Relaxed structures from a DFT study of the gas-phase oxidative addition Co(CH2CHCH2)(CO)2 + NH3 → CoH(CH2CHCH2)(NH2)(CO)2

They can include metastable forms and fragments. Learned potentials proposed many of the starting structures.

A free molecule (5 C, 1 Co, 8 H, 1 N and 2 O atoms, singlet), relaxed in ωB97X-D3(BJ):
17
pbc="F F F"
Co 0.041 0.51 -0.19
C 0.012 -0.891 1.432
H -0.089 -0.588 2.477
H 0.903 -1.458 1.161
C -1.144 -0.976 0.647
H -2.081 -0.623 1.097
C -1.105 -1.11 -0.764
H -0.33 -1.714 -1.237
H -2.044 -0.987 -1.31
C 1.334 1.573 0.432
O 2.207 2.214 0.783
C -1.323 1.668 -0.04
O -2.17 2.426 -0.044
H -0.056 1.05 -1.551
N 1.572 -0.517 -0.869
H 2.392 -0.45 -0.268
H 1.881 -0.128 -1.756

The reactants' complex (5 C, 1 Co, 8 H, 1 N and 2 O atoms, singlet), relaxed in ωB97X-D3(BJ):
17
pbc="F F F"
Co 0.345 -0.261 0.343
C -0.738 -0.846 -1.29
H -0.733 0.008 -1.98
H -0.592 -1.818 -1.769
C -1.518 -0.765 -0.11
H -1.892 -1.667 0.383
C -1.545 0.492 0.542
H -2.04 0.579 1.514
H -1.577 1.404 -0.068
C 1.522 -1.543 0.059
O 2.236 -2.417 -0.148
C 0.635 -0.071 2.072
O 0.757 0.037 3.208
N 1.178 1.493 -0.572
H 0.632 2.317 -0.346
H 2.127 1.659 -0.256
H 1.202 1.402 -1.581
